Relaxed crystal structures

Pt31WS32 (Imm2), relaxed in r2SCAN:
{"group": "Imm2", "cell": {"a": 12.269, "b": 14.019, "c": 13.956}, "sites": [["Pt", "2a", 0, 0, 0], ["Pt", "2a", 0, 0, 0.2491], ["Pt", "2a", 0, 0, 0.4979], ["Pt", "2a", 0, 0, 0.7492], ["Pt", "2b", 0, 0.5, 0.005], ["Pt", "2b", 0, 0.5, 0.4903], ["Pt", "2b", 0, 0.5, 0.7494], ["Pt", "4d", 0, 0.247, 0.2487], ["Pt", "4d", 0, 0.2498, 0.001], ["Pt", "4d", 0, 0.2497, 0.4979], ["Pt", "4d", 0, 0.2507, 0.7485], ["Pt", "8e", 0.2472, 0.1293, 0.8743], ["Pt", "8e", 0.2476, 0.1281, 0.6238], ["Pt", "8e", 0.2493, 0.3765, 0.6239], ["Pt", "8e", 0.2493, 0.3758, 0.8741], ["W", "2b", 0, 0.5, 0.2549], ["S", "8e", 0.1233, 0.1261, 0.7489], ["S", "8e", 0.1243, 0.1249, 0.0002], ["S", "8e", 0.1245, 0.1248, 0.498], ["S", "8e", 0.1252, 0.3743, 0.4972], ["S", "8e", 0.1251, 0.3745, 0.0006], ["S", "8e", 0.1245, 0.3757, 0.749], ["S", "8e", 0.1259, 0.1236, 0.249], ["S", "8e", 0.1287, 0.3688, 0.2493]]}

Pt31RhS32 (Immm), relaxed in r2SCAN:
{"group": "Immm", "cell": {"a": 12.24, "b": 13.95, "c": 13.987}, "sites": [["Pt", "2a", 0, 0, 0], ["Pt", "2b", 0, 0.5, 0.5], ["Pt", "2c", 0.5, 0.5, 0], ["Pt", "4g", 0, 0.2537, 0], ["Pt", "4h", 0, 0.2504, 0.5], ["Pt", "4i", 0, 0, 0.2499], ["Pt", "4j", 0.5, 0, 0.2499], ["Pt", "8l", 0, 0.2509, 0.2502], ["Pt", "16o", 0.2494, 0.1247, 0.3739], ["Pt", "16o", 0.2497, 0.1251, 0.1244], ["Rh", "2d", 0.5, 0, 0.5], ["S", "8m", 0.1248, 0, 0.1249], ["S", "8m", 0.1245, 0, 0.3747], ["S", "8m", 0.3748, 0, 0.1249], ["S", "8m", 0.3747, 0, 0.3745], ["S", "16o", 0.1248, 0.2502, 0.3751], ["S", "16o", 0.125, 0.2511, 0.1254]]}

Pt31ZrS32 (Imm2), relaxed in r2SCAN:
{"group": "Imm2", "cell": {"a": 12.266, "b": 13.996, "c": 14.025}, "sites": [["Pt", "2a", 0, 0, 0], ["Pt", "2a", 0, 0, 0.248], ["Pt", "2a", 0, 0, 0.4982], ["Pt", "2a", 0, 0, 0.7466], ["Pt", "2b", 0, 0.5, 0.2464], ["Pt", "2b", 0, 0.5, 0.7545], ["Pt", "2b", 0, 0.5, 0.9957], ["Pt", "4d", 0, 0.2481, 0.7485], ["Pt", "4d", 0, 0.2501, 0.2475], ["Pt", "4d", 0, 0.2503, 0.4986], ["Pt", "4d", 0, 0.2499, 0.9986], ["Pt", "8e", 0.2484, 0.1245, 0.8723], ["Pt", "8e", 0.2488, 0.126, 0.3738], ["Pt", "8e", 0.2498, 0.126, 0.1237], ["Pt", "8e", 0.2498, 0.3754, 0.1228], ["Zr", "2b", 0, 0.5, 0.5644], ["S", "8e", 0.1251, 0.1242, 0.7471], ["S", "8e", 0.1246, 0.1251, 0.2484], ["S", "8e", 0.1246, 0.1251, 0.4986], ["S", "8e", 0.1247, 0.1247, 0.9985], ["S", "8e", 0.1251, 0.3753, 0.2478], ["S", "8e", 0.1252, 0.3746, 0.9977], ["S", "8e", 0.1261, 0.372, 0.7501], ["S", "8e", 0.1269, 0.373, 0.4968]]}

PtS (P42/mmc), relaxed in r2SCANh:
{"group": "P4_2/mmc", "cell": {"a": 3.492, "c": 6.088}, "sites": [["Pt", "2c", 0, 0.5, 0], ["S", "2e", 0, 0, 0.25]]}

PdPt31S32 (Immm), relaxed in r2SCAN:
{"group": "Immm", "cell": {"a": 12.227, "b": 13.981, "c": 13.982}, "sites": [["Pd", "2a", 0, 0, 0], ["Pt", "2b", 0, 0.5, 0.5], ["Pt", "2c", 0.5, 0.5, 0], ["Pt", "2d", 0.5, 0, 0.5], ["Pt", "4g", 0, 0.2502, 0], ["Pt", "4h", 0, 0.2499, 0.5], ["Pt", "4i", 0, 0, 0.2501], ["Pt", "4j", 0.5, 0, 0.25], ["Pt", "8l", 0, 0.2499, 0.2501], ["Pt", "16o", 0.25, 0.125, 0.3751], ["Pt", "16o", 0.2498, 0.3749, 0.3748], ["S", "8m", 0.125, 0, 0.375], ["S", "8m", 0.1257, 0, 0.1255], ["S", "8m", 0.3751, 0, 0.125], ["S", "8m", 0.375, 0, 0.375], ["S", "16o", 0.125, 0.25, 0.1251], ["S", "16o", 0.125, 0.2499, 0.375]]}

Pt31IrS32 (Immm), relaxed in r2SCAN:
{"group": "Immm", "cell": {"a": 12.241, "b": 13.939, "c": 13.992}, "sites": [["Pt", "2a", 0, 0, 0], ["Pt", "2b", 0, 0.5, 0.5], ["Pt", "2c", 0.5, 0.5, 0], ["Pt", "4g", 0, 0.2553, 0], ["Pt", "4h", 0, 0.2504, 0.5], ["Pt", "4i", 0, 0, 0.2498], ["Pt", "4j", 0.5, 0, 0.2496], ["Pt", "8l", 0, 0.2511, 0.2502], ["Pt", "16o", 0.2494, 0.1245, 0.3737], ["Pt", "16o", 0.2496, 0.1252, 0.1242], ["Ir", "2d", 0.5, 0, 0.5], ["S", "8m", 0.1244, 0, 0.3747], ["S", "8m", 0.1247, 0, 0.1248], ["S", "8m", 0.3747, 0, 0.1247], ["S", "8m", 0.3753, 0, 0.3748], ["S", "16o", 0.1248, 0.2502, 0.3751], ["S", "16o", 0.125, 0.2514, 0.1254]]}

Pt31HfS32 (Imm2), relaxed in r2SCAN:
{"group": "Imm2", "cell": {"a": 12.291, "b": 13.98, "c": 14.014}, "sites": [["Pt", "2a", 0, 0, 0.0004], ["Pt", "2a", 0, 0, 0.2492], ["Pt", "2a", 0, 0, 0.5001], ["Pt", "2a", 0, 0, 0.7489], ["Pt", "2b", 0, 0.5, 0], ["Pt", "2b", 0, 0.5, 0.5015], ["Pt", "2b", 0, 0.5, 0.7516], ["Pt", "4d", 0, 0.248, 0.9991], ["Pt", "4d", 0, 0.2502, 0.5002], ["Pt", "4d", 0, 0.2501, 0.7498], ["Pt", "4d", 0, 0.2517, 0.2474], ["Pt", "8e", 0.2485, 0.1238, 0.8759], ["Pt", "8e", 0.2488, 0.1256, 0.3742], ["Pt", "8e", 0.2485, 0.1262, 0.6241], ["Pt", "8e", 0.2499, 0.3753, 0.6251], ["Hf", "2b", 0, 0.5, 0.1882], ["S", "8e", 0.1243, 0.1255, 0.2491], ["S", "8e", 0.1242, 0.1253, 0.4993], ["S", "8e", 0.1243, 0.1247, 0.7499], ["S", "8e", 0.1253, 0.1241, 0.0005], ["S", "8e", 0.1251, 0.3754, 0.5003], ["S", "8e", 0.1253, 0.3747, 0.7502], ["S", "8e", 0.1265, 0.3719, 0.9987], ["S", "8e", 0.1276, 0.3738, 0.2502]]}

Pt31AuS32 (Immm), relaxed in r2SCAN:
{"group": "Immm", "cell": {"a": 12.245, "b": 13.982, "c": 14.034}, "sites": [["Pt", "2a", 0, 0, 0], ["Pt", "2b", 0, 0.5, 0.5], ["Pt", "2c", 0.5, 0.5, 0], ["Pt", "4g", 0, 0.2512, 0], ["Pt", "4h", 0, 0.2507, 0.5], ["Pt", "4i", 0, 0, 0.2496], ["Pt", "4j", 0.5, 0, 0.2465], ["Pt", "8l", 0, 0.2505, 0.2502], ["Pt", "16o", 0.2487, 0.1252, 0.3722], ["Pt", "16o", 0.2496, 0.125, 0.1245], ["Au", "2d", 0.5, 0, 0.5], ["S", "8m", 0.1241, 0, 0.3742], ["S", "8m", 0.1246, 0, 0.1246], ["S", "8m", 0.372, 0, 0.3685], ["S", "8m", 0.3741, 0, 0.1236], ["S", "16o", 0.1249, 0.2505, 0.1255], ["S", "16o", 0.1247, 0.2506, 0.3752]]}

Pt31MoS32 (Imm2), relaxed in r2SCAN:
{"group": "Imm2", "cell": {"a": 12.268, "b": 14.027, "c": 13.964}, "sites": [["Pt", "2a", 0, 0, 0], ["Pt", "2a", 0, 0, 0.2489], ["Pt", "2a", 0, 0, 0.4977], ["Pt", "2a", 0, 0, 0.749], ["Pt", "2b", 0, 0.5, 0.0042], ["Pt", "2b", 0, 0.5, 0.4923], ["Pt", "2b", 0, 0.5, 0.749], ["Pt", "4d", 0, 0.2465, 0.2487], ["Pt", "4d", 0, 0.2498, 0.0006], ["Pt", "4d", 0, 0.2497, 0.4976], ["Pt", "4d", 0, 0.2507, 0.7486], ["Pt", "8e", 0.2474, 0.1286, 0.6235], ["Pt", "8e", 0.2472, 0.1293, 0.8743], ["Pt", "8e", 0.2493, 0.3763, 0.6238], ["Pt", "8e", 0.2493, 0.3759, 0.8739], ["Mo", "2b", 0, 0.5, 0.253], ["S", "8e", 0.1233, 0.1261, 0.7488], ["S", "8e", 0.1244, 0.1248, 0.0001], ["S", "8e", 0.1245, 0.1247, 0.4978], ["S", "8e", 0.1251, 0.3744, 0.0003], ["S", "8e", 0.1252, 0.3743, 0.4973], ["S", "8e", 0.1245, 0.3757, 0.7489], ["S", "8e", 0.126, 0.1235, 0.2488], ["S", "8e", 0.1297, 0.3674, 0.249]]}
